Relaxed structures from a DFT study of SiMeCl3 adsorbed on Si(100)-(2×1), with one H on each dimer atom

They can include metastable forms and reference structures, such as a clean host or a free molecule. Learned potentials proposed many of the starting structures, and made any amorphous part.

A slab (CCl3H27Si57), relaxed in r2SCAN+rVV10 with the first 32 atoms held:
88
Lattice="10.8715 0 0 0 10.8715 0 0 0 31" pbc="T T F"
H 0.806 0.806 5.006
H 6.239 0.804 5
H 1.912 1.912 5.006
H 7.35 1.914 5
H 3.524 3.524 5.006
H 8.957 3.522 5
H 4.63 4.63 5.006
H 10.068 4.632 5
H 0.804 6.239 5
H 6.242 6.242 5.006
H 7.348 7.348 5.006
H 1.914 7.35 5
H 3.522 8.957 5
H 8.959 8.959 5.006
H 4.632 10.068 5
H 10.066 10.066 5.006
Si 0 0 5.928
Si 5.436 0 5.928
Si 2.718 2.718 5.928
Si 8.154 2.718 5.928
Si 0 5.436 5.928
Si 5.436 5.436 5.928
Si 2.718 8.154 5.928
Si 8.154 8.154 5.928
Si 4.077 1.359 7.287
Si 9.513 1.359 7.287
Si 1.359 4.077 7.287
Si 6.795 4.077 7.287
Si 4.077 6.795 7.287
Si 9.513 6.795 7.287
Si 1.359 9.513 7.287
Si 6.795 9.513 7.287
Si 8.132 0.023 8.644
Si 5.458 2.696 8.644
Si 10.849 2.742 8.643
Si 8.178 5.414 8.643
Si 2.694 5.461 8.645
Si 0.024 8.13 8.645
Si 5.411 8.177 8.643
Si 2.74 10.848 8.643
Si 1.359 1.36 9.916
Si 4.076 4.079 9.919
Si 6.795 6.796 9.916
Si 9.514 9.512 9.919
Si 6.795 1.36 10.081
Si 9.519 4.084 10.082
Si 1.359 6.796 10.089
Si 4.07 9.507 10.083
Si 0.004 0 11.234
Si 2.715 2.72 11.233
Si 5.435 5.44 11.233
Si 8.154 8.152 11.232
Si 8.159 2.724 11.472
Si 0.003 5.441 11.495
Si 2.714 8.152 11.497
Si 5.43 10.867 11.472
Si 9.589 1.293 12.713
Si 3.999 1.427 12.713
Si 1.438 4.001 12.736
Si 6.728 4.155 12.713
Si 4.155 6.717 12.737
Si 9.435 6.877 12.736
Si 6.862 9.437 12.713
Si 1.278 9.592 12.739
Si 2.212 0.514 13.946
Si 0.504 2.21 13.945
Si 4.951 3.204 13.922
Si 3.255 4.9 13.936
Si 7.645 5.942 13.945
Si 5.948 7.649 13.945
Si 10.333 8.691 13.94
Si 8.638 10.388 13.924
H 2.598 0.157 15.343
H 0.119 2.575 15.341
H 5.324 2.83 15.319
H 8.007 5.557 15.342
H 5.587 8.034 15.342
H 8.261 10.764 15.319
H 2.929 5.223 15.352
H 10.652 8.366 15.355
Cl 2.547 8.014 16.363
Cl 0.197 5.635 16.462
Si 1.388 6.857 17.586
H 3.094 5.202 18.111
C 2.453 5.859 18.702
Cl 0.171 8.101 18.653
H 3.082 6.516 19.305
H 1.838 5.25 19.365

A slab (CCl3H27Si57), relaxed in r2SCAN+rVV10 with the first 32 atoms held:
88
Lattice="10.8715 0 0 0 10.8715 0 0 0 31" pbc="T T F"
H 0.806 0.806 5.006
H 6.239 0.804 5
H 1.912 1.912 5.006
H 7.35 1.914 5
H 3.524 3.524 5.006
H 8.957 3.522 5
H 4.63 4.63 5.006
H 10.068 4.632 5
H 0.804 6.239 5
H 6.242 6.242 5.006
H 7.348 7.348 5.006
H 1.914 7.35 5
H 3.522 8.957 5
H 8.959 8.959 5.006
H 4.632 10.068 5
H 10.066 10.066 5.006
Si 0 0 5.928
Si 5.436 0 5.928
Si 2.718 2.718 5.928
Si 8.154 2.718 5.928
Si 0 5.436 5.928
Si 5.436 5.436 5.928
Si 2.718 8.154 5.928
Si 8.154 8.154 5.928
Si 4.077 1.359 7.287
Si 9.513 1.359 7.287
Si 1.359 4.077 7.287
Si 6.795 4.077 7.287
Si 4.077 6.795 7.287
Si 9.513 6.795 7.287
Si 1.359 9.513 7.287
Si 6.795 9.513 7.287
Si 8.131 0.026 8.643
Si 5.46 2.695 8.644
Si 10.846 2.742 8.643
Si 8.177 5.412 8.645
Si 2.697 5.459 8.644
Si 0.024 8.131 8.644
Si 5.413 8.174 8.643
Si 2.741 10.848 8.644
Si 1.355 1.358 9.914
Si 4.081 4.079 9.92
Si 6.794 6.792 9.92
Si 9.514 9.517 9.915
Si 6.798 1.362 10.086
Si 9.511 4.075 10.086
Si 1.361 6.794 10.084
Si 4.077 9.51 10.083
Si -0.001 0.001 11.237
Si 2.712 2.72 11.223
Si 5.442 5.431 11.245
Si 8.153 8.158 11.225
Si 8.155 2.718 11.495
Si 0.001 5.435 11.481
Si 2.721 8.151 11.487
Si 5.438 10.869 11.479
Si 9.59 1.281 12.736
Si 3.996 1.433 12.705
Si 1.435 4 12.722
Si 6.726 4.152 12.748
Si 4.156 6.716 12.732
Si 9.436 6.875 12.71
Si 6.872 9.435 12.723
Si 1.284 9.587 12.725
Si 2.216 0.507 13.937
Si 0.515 2.21 13.946
Si 4.916 3.216 13.931
Si 3.222 4.925 13.946
Si 7.659 5.956 13.947
Si 5.947 7.648 13.947
Si 10.366 8.655 13.939
Si 8.662 10.356 13.946
H 2.605 0.135 15.331
H 0.157 2.588 15.345
H 5.255 2.789 15.318
H 2.843 5.294 15.343
H 8.077 5.619 15.335
H 5.572 8.032 15.341
H 10.741 8.27 15.333
H 8.282 10.716 15.344
Cl 8.126 2.815 16.532
Cl 5.8 5.045 17.367
H 5.075 1.747 17.501
Si 6.815 3.384 17.992
C 5.652 2.018 18.386
H 6.209 1.143 18.725
H 4.965 2.327 19.175
Cl 7.903 3.9 19.638

A slab (CCl3H27Si57), relaxed in r2SCAN+rVV10 with the first 32 atoms held:
88
Lattice="10.8715 0 0 0 10.8715 0 0 0 31" pbc="T T F"
H 0.806 0.806 5.006
H 6.239 0.804 5
H 1.912 1.912 5.006
H 7.35 1.914 5
H 3.524 3.524 5.006
H 8.957 3.522 5
H 4.63 4.63 5.006
H 10.068 4.632 5
H 0.804 6.239 5
H 6.242 6.242 5.006
H 7.348 7.348 5.006
H 1.914 7.35 5
H 3.522 8.957 5
H 8.959 8.959 5.006
H 4.632 10.068 5
H 10.066 10.066 5.006
Si 0 0 5.928
Si 5.436 0 5.928
Si 2.718 2.718 5.928
Si 8.154 2.718 5.928
Si 0 5.436 5.928
Si 5.436 5.436 5.928
Si 2.718 8.154 5.928
Si 8.154 8.154 5.928
Si 4.077 1.359 7.287
Si 9.513 1.359 7.287
Si 1.359 4.077 7.287
Si 6.795 4.077 7.287
Si 4.077 6.795 7.287
Si 9.513 6.795 7.287
Si 1.359 9.513 7.287
Si 6.795 9.513 7.287
Si 8.132 0.024 8.645
Si 5.462 2.695 8.643
Si 10.848 2.741 8.645
Si 8.178 5.41 8.643
Si 2.696 5.46 8.644
Si 0.024 8.133 8.644
Si 5.412 8.177 8.644
Si 2.739 10.848 8.644
Si 1.357 1.358 9.92
Si 4.082 4.078 9.914
Si 6.795 6.791 9.914
Si 9.515 9.517 9.921
Si 6.798 1.361 10.086
Si 9.512 4.075 10.086
Si 1.36 6.798 10.084
Si 4.075 9.513 10.083
Si 10.868 0.006 11.246
Si 2.725 2.717 11.224
Si 5.439 5.435 11.236
Si 8.156 8.149 11.225
Si 5.436 0.002 11.48
Si 8.155 2.719 11.494
Si 0.001 5.437 11.481
Si 2.717 8.157 11.488
Si 9.59 1.29 12.749
Si 4.002 1.437 12.723
Si 1.443 4.001 12.708
Si 6.719 4.154 12.734
Si 4.154 6.72 12.726
Si 9.438 6.871 12.723
Si 6.872 9.432 12.709
Si 1.282 9.592 12.734
Si 2.215 0.513 13.947
Si 0.523 2.226 13.945
Si 4.925 3.226 13.946
Si 3.222 4.929 13.94
Si 7.648 5.948 13.946
Si 5.945 7.651 13.939
Si 10.363 8.658 13.948
Si 8.654 10.353 13.936
H 2.6 0.138 15.341
H 0.186 2.651 15.33
H 5.291 2.847 15.343
H 2.836 5.304 15.333
H 8.026 5.585 15.344
H 5.572 8.037 15.333
H 10.733 8.277 15.344
H 8.23 10.694 15.323
Cl 8.313 2.655 16.628
Cl 10.62 0.347 17.304
H 7.35 10.448 17.602
Si 8.983 1.331 18.033
C 7.659 0.142 18.482
H 6.795 0.677 18.878
H 8.022 10.317 19.239
Cl 9.575 2.402 19.666
